Relaxed surfaces of ZrSnO4 (P2/c)

Miller indices refer to the conventional cell with roughly a = 4.8 Å, b = 5.8 Å, c = 5.3 Å, beta = 90.5°. A slab's termination, or an adsorbate's site, needn't be the most stable one. Unless it was free, the lattice is the bulk crystal's, which may come from another functional.

A (111) slab (32 O, 8 Sn and 8 Zr atoms), relaxed in r2SCAN+rVV10:
48
Lattice="7.2637 0 0 3.3868 6.6957 0 0 0 26.4513" pbc="T T F"
O 3.542 6.09 7.542
O 8.011 5.854 7.844
O 5.781 3.876 7.907
O 2.444 3.463 8.403
Zr 6.01 0.408 8.503
Sn 7.662 4.031 8.493
O 7.642 1.928 8.648
Zr 4.188 4.685 8.738
Sn 2.316 1.517 9.097
O 4.342 1.609 9.345
O 5.517 6.279 9.578
O 9.94 5.976 10.025
O 7.453 4.279 10.488
O 4.632 4.075 10.797
O 2.304 2.092 11.044
Sn 4.356 2.185 11.421
O 6.364 1.698 11.527
Zr 5.998 5.556 11.48
O 4.254 0.117 11.823
Zr 7.933 2.958 11.998
Sn 9.656 6.336 11.981
O 4.418 6.458 12.45
O 9.391 4.442 12.606
O 6.545 4.228 13.016
O 4.105 2.468 13.435
O 1.259 2.254 13.845
O 6.232 0.238 14.001
Sn 0.995 0.359 14.47
Zr 2.717 3.738 14.453
O 6.396 6.579 14.628
O 4.287 4.998 14.924
Zr 4.653 1.14 14.971
Sn 6.294 4.511 15.03
O 8.346 4.604 15.408
O 6.018 2.62 15.654
O 3.197 2.417 15.964
O 0.71 0.72 16.427
O 5.134 0.417 16.873
O 6.308 5.087 17.107
Sn 8.335 5.178 17.354
Zr 6.462 2.01 17.714
O 3.009 4.768 17.803
Zr 4.641 6.288 17.948
Sn 2.988 2.665 17.958
O 8.206 3.232 18.048
O 4.869 2.82 18.544
O 2.639 0.842 18.608
O 7.109 0.606 18.91

A (010) slab (16 O, 4 Sn and 4 Zr atoms), relaxed in r2SCAN+rVV10:
24
Lattice="4.8752 0 0 -0.1708 5.2248 0 0 0 25.2281" pbc="T T F"
O 3.621 2.761 7.525
O 0.998 5.077 7.525
Sn -0.043 1.306 8.097
Zr 2.309 3.919 8.629
O 3.541 0.354 9.227
O 1.249 2.258 9.227
O 3.456 3.02 10.347
O 1.163 4.817 10.347
Zr 2.395 1.306 10.854
Sn -0.128 3.919 11.609
O 3.756 0.351 12.05
O 1.034 2.261 12.05
O 3.671 2.964 13.178
O 0.948 4.874 13.178
Sn -0.043 1.306 13.619
Zr 2.309 3.919 14.374
O 3.541 0.407 14.881
O 1.248 2.205 14.881
O 3.456 2.966 16.001
O 1.163 4.871 16.001
Zr 2.395 1.306 16.599
Sn -0.128 3.919 17.131
O 3.706 0.148 17.703
O 1.084 2.464 17.703

A (110) slab (24 O, 6 Sn and 6 Zr atoms), relaxed in r2SCAN+rVV10:
36
Lattice="5.2276 0 0 0.1593 7.5018 0 0 0 24.8818" pbc="T T F"
O 0.124 0.4 7.543
O 2.34 3.88 7.587
O 2.893 1.094 8.227
Zr 3.869 2.89 8.222
O 4.852 4.89 8.162
Sn 4.086 6.759 8.281
O 2.303 6.287 9.075
Sn 1.214 0.689 9.287
O 0.445 2.556 9.252
Zr 1.362 4.442 9.265
O 3.091 3.418 10.022
O 4.971 7.158 10.065
O 2.118 0.792 11.142
O 0.41 4.571 11.186
Sn 3.944 3.62 11.863
Zr 3.981 7.309 11.87
O 4.732 1.765 11.975
O 3.012 5.506 11.981
O 2.216 3.168 12.901
O 0.495 6.909 12.907
Zr 1.247 1.365 13.011
Sn 1.284 5.054 13.019
O 2.951 0.38 13.739
O 4.818 4.103 13.696
O 0.257 1.516 14.817
O 2.137 5.256 14.859
Sn 3.854 0.483 15.595
Zr 3.866 4.232 15.617
O 4.782 6.118 15.63
O 2.925 2.387 15.806
Sn 1.141 1.915 16.601
O 2.175 0.078 16.654
O 0.375 3.784 16.72
Zr 1.359 5.784 16.66
O 4.945 0.772 17.339
O 2.887 4.794 17.295

A (11-1) slab (32 O, 8 Sn and 8 Zr atoms), relaxed in r2SCAN+rVV10:
48
Lattice="7.0306 0 0 -3.2621 6.7573 0 0 0 26.6171" pbc="T T F"
O 2.06 4.865 7.749
O 4.438 2.807 7.923
O -0.954 5.418 7.881
O 0.58 2.291 8.45
Zr 2.628 3.153 8.629
Sn 0.847 6.179 8.611
O 2.757 0.931 8.844
Sn -1.022 3.569 8.861
Zr 0.864 0.088 8.969
O 5.774 0.311 9.403
O 4.388 4.901 9.707
O 0.387 4.742 10.008
O 2.652 3.071 10.676
O 5.573 2.794 10.792
O 0.875 0.664 10.949
Zr 5.84 0.887 11.492
O 3.855 0.306 11.591
Sn 4.198 4.201 11.6
Sn 2.351 1.579 12.034
Zr 0.73 4.864 12.006
O 2.688 5.52 11.957
O -1.289 5.073 12.544
O 0.857 2.939 12.726
O 3.743 2.794 13.045
O 6.043 1.009 13.572
O 1.899 0.863 13.891
O 0.782 5.487 14.073
Sn 0.405 2.223 14.583
Zr -1.236 5.695 14.611
O 3.836 5.039 14.66
O -1.099 3.497 15.026
Sn 2.326 6.359 15.017
Zr 3.947 2.915 15.125
O 1.88 3.138 15.668
O 4.213 1.008 15.825
O 0.104 0.732 15.941
O -0.893 5.817 16.609
O 2.136 5.659 16.91
O 4.013 3.491 17.214
Zr 1.891 3.714 17.648
Sn 3.777 0.233 17.756
O -0.002 2.871 17.773
Zr 0.128 0.649 17.988
Sn -1.354 4.381 18.006
O 2.175 1.511 18.167
O 5.348 0.995 18.694
O 0.448 5.142 18.736
O -2.566 5.694 18.868
